Relaxed surfaces of AgAuTeS3 (P21/m)

Miller indices refer to the conventional cell with roughly a = 4.6 Å, b = 7.6 Å, c = 8.3 Å, beta = 92.9°. A slab's termination, or an adsorbate's site, needn't be the most stable one. Unless it was free, the lattice is the bulk crystal's, which may come from another functional.

A (100) slab (6 Ag, 6 Au, 18 S and 6 Te atoms), relaxed in r2SCAN:
36
Lattice="7.5786 0 0 0 8.289 0 0 0 27.6974" pbc="T T F"
Te 5.684 5.475 7.454
Ag 5.684 2.881 7.999
S 5.684 0.416 8.055
S 3.802 5.836 8.907
S 7.565 5.836 8.907
Au 0.003 8.156 9.376
Au 3.786 8.156 9.376
S 0.088 2.203 9.854
S 3.701 2.203 9.854
S 1.895 7.615 10.683
Te 1.895 2.535 11.429
Ag 5.684 2.677 11.643
Ag 1.895 5.258 11.563
Te 5.684 5.403 11.818
S 5.684 0.315 12.535
S 3.845 5.715 13.374
S 7.522 5.715 13.374
Au 0 8.058 13.849
Au 3.789 8.058 13.849
S 0.056 2.113 14.323
S 3.733 2.113 14.323
S 1.895 7.513 15.162
Te 1.895 2.425 15.879
Ag 5.684 2.57 16.134
Ag 1.895 5.151 16.054
Te 5.684 5.293 16.269
S 5.684 0.213 17.015
S 3.877 5.624 17.844
S 7.49 5.624 17.844
Au 3.792 7.961 18.322
Au 7.576 7.961 18.322
S 0.013 1.992 18.791
S 3.776 1.992 18.791
S 1.895 7.412 19.642
Ag 1.895 4.946 19.698
Te 1.895 2.353 20.244

A (10-1) slab (6 Ag, 6 Au, 18 S and 6 Te atoms), relaxed in r2SCAN:
36
Lattice="7.5786 0 0 0 9.3124 0 0 0 25.1696" pbc="T T F"
S 5.684 1.934 7.105
S 0.068 4.266 7.831
S 3.722 4.266 7.831
Te 5.684 7.971 8.004
Au 3.813 2.005 8.526
Au 7.555 2.005 8.526
Ag 1.895 7.776 8.633
Te 1.895 5.172 9.118
Ag 5.684 5.481 9.189
S 3.913 9.056 9.225
S 7.455 9.056 9.225
S 1.895 2.103 9.937
S 5.684 3.903 11.169
S 0.043 6.345 11.844
S 3.746 6.345 11.844
Ag 1.895 0.548 11.892
Te 5.684 0.771 12.158
Au 0 4.074 12.585
Au 3.789 4.074 12.585
Te 1.895 7.377 13.012
S 3.832 1.804 13.326
S 7.535 1.804 13.326
Ag 5.684 7.6 13.277
S 1.895 4.245 14
S 5.684 6.045 15.232
S 0.124 8.405 15.945
S 3.665 8.405 15.945
Ag 1.895 2.667 15.981
Te 5.684 2.976 16.052
Ag 5.684 0.372 16.537
Au 0.024 6.144 16.644
Au 3.766 6.144 16.644
Te 1.895 0.177 17.166
S 3.857 3.882 17.339
S 7.511 3.882 17.339
S 1.895 6.215 18.064

A (110) slab (12 Ag, 12 Au, 36 S and 12 Te atoms), relaxed in r2SCAN:
72
Lattice="8.7954 0 0 0.2172 16.5765 0 0 0 25.9357" pbc="T T F"
S 0.326 13.106 7.484
Au 8.982 15.406 7.678
S 0.199 5.042 8.05
S 7.794 0.814 8.167
Te 2.954 2.752 8.358
Te 2.928 11.124 8.416
S 5.273 2.366 8.514
Ag 2.658 13.888 8.58
S 5.216 10.581 8.713
Au 5.608 0.019 8.813
Ag 2.692 5.413 8.787
S 7.697 8.501 8.753
S 3.034 7.844 8.991
Au 5.345 8.252 8.993
S 3.477 16.172 8.956
S 5.926 14.207 9.247
S 5.627 5.916 9.339
Te 8.06 6.26 9.725
Te 8.104 13.252 9.705
Ag 8.502 1.811 10.228
Ag 8.276 10.435 10.25
S 2.202 2.447 10.662
S 2.098 10.759 10.682
Au 2.36 0.102 11.087
Au 2.235 8.414 11.152
S 2.695 14.323 11.477
S 2.42 6.068 11.643
Ag 5.298 13.842 11.81
Te 5.262 2.809 12.019
Ag 5.046 5.539 11.963
Te 5.276 11.124 12.207
S 7.632 2.517 12.486
S 7.602 10.734 12.741
S 5.779 16.181 12.65
S 5.533 7.891 12.759
Au 7.867 0.153 12.861
Au 7.833 8.392 13.075
S 1.372 0.654 13.177
S 8.315 14.387 13.195
S 1.343 8.94 13.285
S 8.068 6.028 13.45
Te 1.846 13.997 13.729
Te 1.643 5.736 13.916
Ag 1.859 3.006 13.972
Ag 1.824 11.28 14.126
S 4.484 2.477 14.293
S 4.427 10.798 14.459
Au 4.67 0.131 14.784
Au 4.544 8.443 14.849
S 4.703 6.098 15.274
S 5.024 14.363 15.254
Ag 7.198 6.734 15.707
Ag 7.642 14.687 15.686
Te 7.64 2.285 16.211
Te 7.813 11.869 16.231
S 1.277 2.629 16.597
S 1.196 10.915 16.688
Au 1.56 0.293 16.943
S 3.87 0.701 16.945
S 3.645 8.95 16.979
Ag 4.213 3.132 17.149
Au 1.297 8.526 17.123
S 8.003 0.044 17.182
S 1.906 14.541 17.223
S 1.632 6.179 17.421
Ag 4.464 11.233 17.356
Te 4.194 13.998 17.519
Te 3.951 5.793 17.577
S 7.906 7.731 17.769
S 6.705 3.503 17.886
Au 6.935 9.716 18.257
S 6.796 12.016 18.451

A (10-2) slab (8 Ag, 8 Au, 24 S and 8 Te atoms), relaxed in r2SCAN:
48
Lattice="7.5786 0 0 0 12.0244 0 0 0 26.5335" pbc="T T F"
S 0.127 1.789 6.882
S 3.663 1.789 6.882
S 5.684 11.368 7.137
Te 1.895 3.213 7.632
Ag 5.684 2.587 8.129
Au 3.797 11.979 8.418
Au 7.571 11.979 8.418
Te 5.684 8.684 9.142
S 1.895 0.599 9.708
Ag 1.895 8.69 9.85
S 3.905 10.12 9.91
S 7.463 10.12 9.91
S 0.056 5.07 10.33
S 3.733 5.07 10.33
S 5.684 2.502 10.55
Ag 5.684 6.79 11.108
Te 1.895 6.383 11.18
Au 0.007 3.165 11.774
Au 3.783 3.165 11.774
Ag 1.895 11.704 12.032
Te 5.684 11.93 12.509
S 1.895 3.774 13.056
S 3.822 1.27 13.231
S 7.546 1.27 13.231
S 0.033 8.434 13.302
S 3.757 8.434 13.302
S 5.684 5.93 13.478
Te 1.895 9.798 14.024
Ag 5.684 10.024 14.502
Au 3.796 6.539 14.76
Au 7.572 6.539 14.76
Ag 1.895 2.914 15.426
Te 5.684 3.321 15.354
S 1.895 7.202 15.983
S 3.846 4.634 16.203
S 7.522 4.634 16.203
S 0.116 11.608 16.623
S 3.673 11.608 16.623
Ag 5.684 1.014 16.684
S 5.684 9.105 16.826
Te 1.895 1.02 17.392
Au 0.008 9.75 18.115
Au 3.781 9.75 18.115
Ag 1.895 7.117 18.404
Te 5.684 6.491 18.901
S 1.895 10.36 19.396
S 3.916 7.915 19.651
S 7.452 7.915 19.651
